Relaxed structures from a DFT study of Sb on Si's site at the Frank partial of interstitial type in Si (Fd-3m)

They can include metastable forms and reference structures, such as a clean host or a free molecule. Learned potentials proposed many of the starting structures, and made any amorphous part.

The defect in the dipole's cell (SbSi623, charge -1), relaxed in r2SCAN:
624
Lattice="20.0514 -20.3168 -0.0005 20.2121 20.3168 -0.0013 0 0 15.3992" pbc="T T T"
Si 25.351 -12.397 0.02
Si 18.629 -9.761 0.018
Si 14.105 -9.139 0.003
Si 20.88 -9.022 0.039
Si 14.132 -6.751 0.043
Si 25.559 6.783 0.04
Si 18.81 9.021 0.038
Si 25.597 9.173 0.002
Si 21.061 9.767 0.016
Si 14.344 12.398 0.02
Si 25.367 -10.054 0.058
Si 27.653 -9.527 0.102
Si 27.652 -7.145 0.118
Si 20.901 -6.673 0.078
Si 29.92 -6.571 0.131
Si 23.179 -5.999 0.099
Si 16.363 -5.887 0.067
Si 23.206 -3.629 0.138
Si 16.38 -3.51 0.118
Si 11.806 -2.8 0.119
Si 18.654 -2.736 0.128
Si 21.029 2.746 0.127
Si 27.891 3.074 0.097
Si 23.302 3.527 0.115
Si 16.453 3.609 0.139
Si 23.331 5.907 0.065
Si 16.5 5.983 0.099
Si 9.776 6.561 0.131
Si 18.779 6.67 0.077
Si 12.041 7.143 0.119
Si 12.042 9.523 0.102
Si 14.327 10.055 0.058
Si 29.947 -4.177 0.171
Si 25.494 -2.955 0.162
Si 18.701 -0.366 0.192
Si 20.971 0.375 0.19
Si 14.167 2.901 0.167
Si 9.756 4.165 0.176
Si 25.312 -0.567 0.263
Si 14.178 0.482 0.281
Si 11.92 -0.288 0.425
Sb 27.74 0.332 0.469
Si 8.306 -1.339 1.472
Si 31.373 1.346 1.475
Si 6.019 -1.138 1.597
Si 33.666 1.147 1.598
Si 19.745 -19.147 1.749
Si 35.857 -1.946 1.736
Si 33.749 -1.115 1.655
Si 5.955 1.124 1.654
Si 3.845 1.953 1.738
Si 37.81 1.982 1.731
Si 22.094 18.345 1.73
Si 19.947 19.157 1.748
Si 17.547 -15.992 1.835
Si 6.406 -4.773 1.839
Si 8.521 -3.634 1.84
Si 31.172 3.651 1.843
Si 33.288 4.791 1.839
Si 22.144 16.003 1.833
Si 24.112 -16.063 1.868
Si 19.744 -15.204 1.853
Si 26.438 -13.254 1.944
Si 13.056 -13.195 1.868
Si 19.739 -12.872 1.897
Si 15.241 -12.222 1.888
Si 21.977 -12.148 1.919
Si 15.253 -9.862 1.925
Si 10.802 -9.554 1.891
Si 17.484 -9.016 1.947
Si 10.871 -7.184 1.887
Si 33.337 -4.736 1.899
Si 35.633 -4.247 1.868
Si 6.358 4.737 1.897
Si 28.827 7.225 1.888
Si 22.21 9.027 1.945
Si 28.899 9.594 1.891
Si 24.44 9.881 1.925
Si 17.717 12.154 1.918
Si 24.453 12.24 1.886
Si 19.954 12.88 1.896
Si 26.638 13.217 1.865
Si 13.258 13.255 1.945
Si 19.948 15.212 1.852
Si 28.739 -10.443 2.031
Si 21.998 -9.814 1.961
Si 24.276 -9.191 1.986
Si 31.006 -7.5 2.042
Si 24.297 -6.829 2.022
Si 17.506 -6.654 1.988
Si 26.581 -6.217 2.048
Si 12.977 -6.009 1.971
Si 19.767 -5.888 2.008
Si 12.975 -3.579 2.035
Si 19.799 -3.524 2.05
Si 24.459 2.737 2.04
Si 19.882 3.53 2.049
Si 19.921 5.893 2.006
Si 26.714 6.061 1.976
Si 13.11 6.21 2.047
Si 22.183 6.664 1.987
Si 15.391 6.829 2.021
Si 8.691 7.495 2.041
Si 15.417 9.191 1.985
Si 17.694 9.818 1.96
Si 10.956 10.439 2.031
Si 26.611 -3.81 2.091
Si 22.084 -2.8 2.07
Si 15.229 -2.724 2.05
Si 22.088 -0.423 2.132
Si 17.567 0.427 2.125
Si 17.596 2.802 2.067
Si 10.792 3.158 2.136
Si 26.699 3.64 2.06
Si 13.071 3.804 2.083
Si 28.905 -3.214 2.15
Si 15.306 -0.332 2.178
Si 24.343 0.342 2.197
Si 10.881 0.722 2.424
Si 28.887 -0.821 2.603
Si 8.831 -0.068 3.334
Si 30.915 0.084 3.369
Si 5.043 -1.932 3.544
Si 34.644 1.946 3.545
Si 32.567 -1.595 3.583
Si 2.888 -1.162 3.645
Si 36.8 1.173 3.644
Si 7.155 1.595 3.574
Si 20.759 -18.345 3.678
Si 36.848 -1.141 3.663
Si 2.845 1.151 3.662
Si 18.934 18.354 3.678
Si 20.822 -16.001 3.774
Si 23.041 -15.265 3.796
Si 16.451 -15.223 3.766
Si 23.069 -12.952 3.841
Si 16.41 -12.899 3.808
Si 18.627 -12.098 3.826
Si 11.946 -10.218 3.816
Si 9.72 -6.533 3.801
Si 5.2 -4.222 3.754
Si 9.746 -4.147 3.789
Si 32.253 -3.878 3.821
Si 7.443 3.88 3.818
Si 29.949 4.175 3.789
Si 34.492 4.237 3.754
Si 29.978 6.562 3.8
Si 32.1 7.736 3.796
Si 27.752 10.248 3.817
Si 21.068 12.108 3.824
Si 27.81 12.61 3.795
Si 23.283 12.914 3.807
Si 16.624 12.957 3.84
Si 23.242 15.236 3.764
Si 16.653 15.271 3.796
Si 18.87 16.01 3.773
Si 25.351 -12.397 3.87
Si 25.367 -10.055 3.909
Si 18.633 -9.757 3.868
Si 14.099 -9.148 3.853
Si 20.884 -9.014 3.889
Si 14.129 -6.757 3.892
Si 20.91 -6.664 3.929
Si 23.191 -5.98 3.95
Si 16.36 -5.891 3.917
Si 23.334 5.902 3.914
Si 16.5 5.983 3.949
Si 18.779 6.67 3.928
Si 25.561 6.788 3.899
Si 18.809 9.021 3.888
Si 25.598 9.178 3.855
Si 21.06 9.767 3.866
Si 14.327 10.055 3.908
Si 14.344 12.398 3.871
Si 27.653 -9.527 3.953
Si 27.652 -7.146 3.971
Si 29.922 -6.578 3.988
Si 29.945 -4.188 4.046
Si 23.231 -3.606 3.99
Si 16.378 -3.512 3.968
Si 25.517 -2.9 4.022
Si 11.806 -2.8 3.969
Si 18.652 -2.738 3.979
Si 18.697 -0.367 4.045
Si 20.965 0.374 4.049
Si 21.033 2.745 3.976
Si 27.893 2.822 3.968
Si 14.167 2.9 4.017
Si 23.31 3.521 3.965
Si 16.453 3.609 3.989
Si 9.756 4.165 4.026
Si 9.776 6.561 3.981
Si 12.041 7.143 3.969
Si 12.042 9.523 3.953
Si 25.506 -0.482 4.13
Si 14.177 0.482 4.131
Si 11.919 -0.288 4.274
Si 27.758 0.305 4.315
Si 8.306 -1.339 5.321
Si 31.401 1.363 5.348
Si 6.019 -1.138 5.446
Si 33.751 -1.112 5.517
Si 5.955 1.124 5.503
Si 33.686 1.15 5.456
Si 19.743 -19.147 5.598
Si 35.857 -1.947 5.592
Si 3.845 1.953 5.587
Si 37.808 1.983 5.58
Si 22.094 18.346 5.58
Si 19.947 19.158 5.599
Si 24.113 -16.064 5.718
Si 17.547 -15.991 5.685
Si 19.744 -15.203 5.703
Si 13.057 -13.195 5.717
Si 19.74 -12.871 5.747
Si 15.242 -12.221 5.737
Si 10.801 -9.56 5.74
Si 10.869 -7.188 5.736
Si 6.405 -4.772 5.689
Si 33.337 -4.735 5.749
Si 35.633 -4.247 5.718
Si 8.52 -3.634 5.69
Si 31.173 3.66 5.693
Si 6.358 4.737 5.747
Si 33.289 4.794 5.688
Si 28.826 7.213 5.735
Si 28.898 9.585 5.739
Si 24.452 12.241 5.737
Si 19.953 12.88 5.745
Si 26.637 13.217 5.715
Si 19.948 15.213 5.702
Si 22.144 16.004 5.683
Si 26.438 -13.254 5.794
Si 21.977 -12.147 5.769
Si 15.254 -9.862 5.775
Si 22 -9.812 5.81
Si 24.277 -9.188 5.835
Si 17.485 -9.014 5.796
Si 17.508 -6.652 5.837
Si 12.976 -6.012 5.821
Si 26.721 6.032 5.818
Si 22.185 6.662 5.836
Si 22.21 9.026 5.794
Si 15.417 9.191 5.835
Si 17.694 9.818 5.81
Si 24.439 9.883 5.776
Si 17.717 12.154 5.768
Si 13.258 13.256 5.795
Si 28.739 -10.443 5.881
Si 31.007 -7.503 5.896
Si 24.301 -6.825 5.871
Si 26.582 -6.209 5.897
Si 19.77 -5.884 5.857
Si 26.619 -3.803 5.935
Si 12.974 -3.582 5.885
Si 19.804 -3.521 5.899
Si 22.09 -2.795 5.918
Si 15.228 -2.725 5.9
Si 24.463 2.735 5.896
Si 17.597 2.802 5.917
Si 19.884 3.53 5.898
Si 26.714 3.599 5.882
Si 13.07 3.804 5.933
Si 19.922 5.893 5.856
Si 13.11 6.209 5.897
Si 15.391 6.829 5.871
Si 8.691 7.495 5.891
Si 10.957 10.437 5.883
Si 28.897 -3.155 5.99
Si 22.115 -0.42 5.973
Si 15.303 -0.332 6.029
Si 24.378 0.342 6.027
Si 17.565 0.427 5.977
Si 10.792 3.158 5.986
Si 28.811 -0.715 6.296
Si 10.879 0.722 6.274
Si 8.83 -0.067 7.184
Si 30.862 0.079 7.196
Si 5.044 -1.931 7.393
Si 32.536 -1.587 7.428
Si 7.154 1.595 7.424
Si 34.655 1.948 7.402
Si 20.758 -18.344 7.527
Si 2.889 -1.163 7.495
Si 36.852 -1.141 7.516
Si 2.845 1.151 7.511
Si 36.808 1.174 7.498
Si 18.937 18.353 7.53
Si 20.823 -16.001 7.623
Si 23.041 -15.265 7.645
Si 16.451 -15.221 7.616
Si 5.199 -4.221 7.604
Si 9.744 -4.149 7.638
Si 29.944 4.174 7.638
Si 34.492 4.239 7.605
Si 32.099 7.735 7.645
Si 27.808 12.606 7.644
Si 23.241 15.238 7.614
Si 16.653 15.271 7.646
Si 18.87 16.01 7.623
Si 23.07 -12.951 7.69
Si 16.41 -12.898 7.658
Si 25.351 -12.396 7.719
Si 18.627 -12.097 7.676
Si 11.947 -10.219 7.666
Si 18.634 -9.756 7.717
Si 14.1 -9.148 7.703
Si 20.885 -9.013 7.738
Si 14.129 -6.756 7.742
Si 9.719 -6.536 7.651
Si 32.251 -3.874 7.668
Si 7.442 3.88 7.668
Si 29.977 6.561 7.65
Si 25.566 6.774 7.74
Si 18.809 9.021 7.737
Si 25.598 9.167 7.701
Si 21.06 9.766 7.715
Si 27.752 10.243 7.665
Si 21.068 12.108 7.674
Si 14.344 12.399 7.72
Si 23.282 12.916 7.656
Si 16.625 12.957 7.691
Si 25.367 -10.053 7.757
Si 27.654 -9.525 7.802
Si 27.653 -7.143 7.818
Si 20.912 -6.663 7.778
Si 29.918 -6.562 7.831
Si 23.192 -5.978 7.799
Si 16.361 -5.89 7.766
Si 23.235 -3.603 7.838
Si 16.38 -3.511 7.817
Si 11.804 -2.801 7.819
Si 18.654 -2.737 7.827
Si 21.035 2.745 7.826
Si 27.889 2.818 7.816
Si 23.311 3.522 7.815
Si 16.453 3.608 7.838
Si 23.335 5.902 7.764
Si 16.499 5.983 7.799
Si 9.776 6.561 7.831
Si 18.779 6.67 7.777
Si 12.041 7.141 7.819
Si 12.042 9.52 7.803
Si 14.327 10.055 7.758
Si 29.938 -4.164 7.877
Si 25.52 -2.895 7.866
Si 18.707 -0.366 7.891
Si 20.98 0.374 7.89
Si 14.166 2.9 7.867
Si 9.756 4.165 7.876
Si 25.509 -0.477 7.978
Si 14.174 0.482 7.98
Si 11.917 -0.289 8.124
Si 27.764 0.303 8.131
Si 8.306 -1.339 9.171
Si 31.386 1.357 9.178
Si 6.019 -1.138 9.296
Si 33.673 1.15 9.301
Si 19.748 -19.147 9.449
Si 35.846 -1.945 9.438
Si 33.736 -1.112 9.357
Si 5.954 1.124 9.354
Si 3.844 1.953 9.437
Si 37.814 1.984 9.432
Si 22.097 18.346 9.431
Si 19.95 19.157 9.449
Si 17.55 -15.99 9.534
Si 6.405 -4.773 9.538
Si 8.52 -3.634 9.54
Si 31.171 3.655 9.538
Si 33.286 4.793 9.538
Si 22.144 16.003 9.534
Si 24.112 -16.064 9.568
Si 19.746 -15.202 9.552
Si 26.437 -13.254 9.643
Si 13.056 -13.195 9.567
Si 19.741 -12.871 9.596
Si 15.241 -12.221 9.587
Si 21.978 -12.147 9.618
Si 15.254 -9.862 9.625
Si 10.801 -9.559 9.59
Si 17.485 -9.015 9.645
Si 10.869 -7.187 9.586
Si 33.336 -4.733 9.595
Si 35.632 -4.246 9.567
Si 6.358 4.737 9.597
Si 28.826 7.215 9.584
Si 22.21 9.027 9.644
Si 28.898 9.587 9.588
Si 24.439 9.883 9.62
Si 17.717 12.153 9.618
Si 24.452 12.241 9.583
Si 19.954 12.88 9.595
Si 26.637 13.217 9.564
Si 13.257 13.257 9.644
Si 19.949 15.212 9.552
Si 28.739 -10.444 9.729
Si 22 -9.812 9.66
Si 24.277 -9.188 9.684
Si 31.005 -7.501 9.736
Si 24.301 -6.825 9.719
Si 17.508 -6.652 9.687
Si 26.583 -6.209 9.745
Si 12.976 -6.011 9.67
Si 19.77 -5.885 9.706
Si 12.974 -3.581 9.734
Si 19.804 -3.522 9.748
Si 15.228 -2.725 9.749
Si 24.463 2.734 9.747
Si 19.882 3.53 9.746
Si 26.715 3.598 9.729
Si 19.921 5.893 9.705
Si 26.722 6.032 9.668
Si 13.11 6.209 9.747
Si 22.184 6.663 9.684
Si 15.391 6.828 9.72
Si 8.691 7.495 9.741
Si 15.417 9.191 9.684
Si 17.694 9.818 9.66
Si 10.956 10.439 9.729
Si 26.62 -3.802 9.779
Si 28.898 -3.155 9.834
Si 22.09 -2.795 9.765
Si 22.115 -0.42 9.822
Si 17.565 0.427 9.82
Si 17.596 2.802 9.766
Si 10.792 3.158 9.836
Si 13.07 3.804 9.783
Si 15.303 -0.332 9.876
Si 24.379 0.342 9.873
Si 28.815 -0.714 10.116
Si 10.879 0.722 10.124
Si 8.829 -0.068 11.033
Si 30.861 0.083 11.039
Si 5.045 -1.932 11.244
Si 34.652 1.948 11.244
Si 32.533 -1.586 11.276
Si 2.89 -1.162 11.346
Si 36.805 1.173 11.344
Si 7.154 1.595 11.273
Si 20.76 -18.344 11.379
Si 36.849 -1.141 11.359
Si 2.846 1.151 11.363
Si 18.935 18.353 11.376
Si 20.823 -16.001 11.473
Si 23.041 -15.265 11.495
Si 16.453 -15.221 11.465
Si 23.069 -12.952 11.54
Si 16.411 -12.898 11.507
Si 18.628 -12.097 11.525
Si 11.946 -10.218 11.516
Si 9.72 -6.533 11.5
Si 5.2 -4.222 11.454
Si 9.746 -4.147 11.488
Si 32.251 -3.874 11.517
Si 7.443 3.88 11.518
Si 29.947 4.179 11.484
Si 34.495 4.239 11.451
Si 29.977 6.565 11.499
Si 32.099 7.737 11.494
Si 25.598 9.179 11.546
Si 27.752 10.248 11.512
Si 21.068 12.108 11.524
Si 27.81 12.61 11.493
Si 23.284 12.913 11.506
Si 16.624 12.957 11.54
Si 23.242 15.236 11.464
Si 16.653 15.271 11.494
Si 18.87 16.01 11.472
Si 25.35 -12.397 11.569
Si 25.366 -10.055 11.606
Si 18.634 -9.756 11.567
Si 14.099 -9.147 11.552
Si 20.885 -9.014 11.587
Si 14.129 -6.756 11.592
Si 20.911 -6.664 11.627
Si 23.191 -5.981 11.647
Si 16.36 -5.89 11.615
Si 23.332 5.904 11.613
Si 16.499 5.983 11.648
Si 18.779 6.67 11.627
Si 25.56 6.789 11.578
Si 18.809 9.02 11.587
Si 21.06 9.766 11.566
Si 14.327 10.055 11.607
Si 14.344 12.398 11.568
Si 27.652 -9.528 11.651
Si 27.651 -7.147 11.665
Si 29.919 -6.574 11.675
Si 29.941 -4.182 11.71
Si 23.231 -3.606 11.686
Si 16.378 -3.512 11.666
Si 25.517 -2.9 11.71
Si 11.806 -2.8 11.669
Si 18.652 -2.738 11.675
Si 18.696 -0.368 11.737
Si 20.963 0.374 11.73
Si 21.031 2.745 11.675
Si 27.892 2.822 11.662
Si 14.167 2.9 11.717
Si 23.306 3.523 11.66
Si 16.453 3.608 11.688
Si 9.756 4.165 11.726
Si 9.776 6.561 11.681
Si 12.041 7.143 11.668
Si 12.041 9.524 11.651
Si 25.51 -0.482 11.824
Si 14.177 0.482 11.83
Si 11.92 -0.288 11.974
Si 27.765 0.303 11.95
Si 8.306 -1.339 13.021
Si 31.392 1.368 13.021
Si 6.019 -1.138 13.146
Si 33.678 1.151 13.146
Si 33.743 -1.112 13.199
Si 5.955 1.123 13.204
Si 19.744 -19.147 13.299
Si 35.852 -1.946 13.285
Si 3.845 1.953 13.288
Si 37.809 1.982 13.282
Si 22.095 18.345 13.279
Si 19.948 19.157 13.296
Si 24.113 -16.063 13.418
Si 17.547 -15.991 13.384
Si 19.744 -15.204 13.402
Si 13.06 -13.19 13.415
Si 19.739 -12.872 13.446
Si 15.244 -12.219 13.436
Si 10.801 -9.555 13.44
Si 10.87 -7.185 13.435
Si 6.406 -4.773 13.389
Si 33.338 -4.736 13.442
Si 35.633 -4.246 13.416
Si 8.521 -3.634 13.39
Si 31.181 3.667 13.379
Si 6.358 4.738 13.446
Si 33.295 4.799 13.385
Si 28.826 7.223 13.43
Si 28.898 9.593 13.437
Si 24.454 12.24 13.435
Si 19.954 12.88 13.445
Si 26.639 13.216 13.415
Si 19.948 15.212 13.401
Si 22.144 16.003 13.383
Si 26.438 -13.254 13.493
Si 21.976 -12.149 13.468
Si 15.255 -9.86 13.474
Si 21.998 -9.814 13.509
Si 24.276 -9.192 13.533
Si 17.485 -9.015 13.495
Si 17.506 -6.653 13.536
Si 12.977 -6.01 13.52
Si 26.688 3.644 13.537
Si 26.709 6.062 13.508
Si 22.183 6.664 13.534
Si 22.211 9.027 13.494
Si 15.417 9.191 13.534
Si 17.694 9.818 13.509
Si 24.441 9.881 13.472
Si 17.717 12.153 13.467
Si 13.258 13.255 13.493
Si 28.739 -10.443 13.58
Si 31.005 -7.499 13.588
Si 24.296 -6.831 13.569
Si 26.579 -6.219 13.594
Si 19.768 -5.887 13.555
Si 26.612 -3.814 13.62
Si 12.975 -3.58 13.584
Si 19.799 -3.524 13.596
Si 22.084 -2.801 13.611
Si 15.229 -2.724 13.599
Si 24.452 2.741 13.598
Si 17.595 2.802 13.616
Si 19.882 3.53 13.596
Si 13.071 3.804 13.632
Si 19.921 5.893 13.555
Si 13.11 6.21 13.597
Si 15.391 6.829 13.57
Si 8.691 7.495 13.591
Si 10.956 10.44 13.58
Si 28.901 -3.2 13.67
Si 22.086 -0.424 13.661
Si 15.305 -0.332 13.727
Si 24.337 0.343 13.69
Si 17.567 0.427 13.673
Si 10.792 3.158 13.685
Si 28.902 -0.767 13.859
Si 10.881 0.722 13.974
Si 8.83 -0.067 14.883
Si 30.893 0.068 14.87
Si 5.044 -1.932 15.093
Si 32.556 -1.598 15.123
Si 7.155 1.595 15.123
Si 34.646 1.946 15.097
Si 20.759 -18.344 15.228
Si 2.889 -1.163 15.195
Si 36.851 -1.141 15.209
Si 2.845 1.151 15.212
Si 36.802 1.173 15.196
Si 18.936 18.354 15.226
Si 20.823 -16.001 15.323
Si 23.041 -15.265 15.345
Si 16.45 -15.223 15.316
Si 5.2 -4.222 15.304
Si 9.746 -4.148 15.338
Si 29.995 4.244 15.331
Si 34.491 4.237 15.303
Si 29.994 6.612 15.35
Si 32.114 7.759 15.344
Si 27.81 12.608 15.344
Si 23.242 15.236 15.314
Si 16.652 15.271 15.345
Si 18.87 16.01 15.322
Si 23.069 -12.952 15.39
Si 16.408 -12.9 15.358
Si 18.624 -12.101 15.375
Si 11.954 -10.202 15.366
Si 9.72 -6.534 15.351
Si 32.258 -3.881 15.366
Si 7.443 3.88 15.368
Si 27.752 10.245 15.365
Si 21.068 12.108 15.374
Si 23.284 12.914 15.356
Si 16.624 12.957 15.389
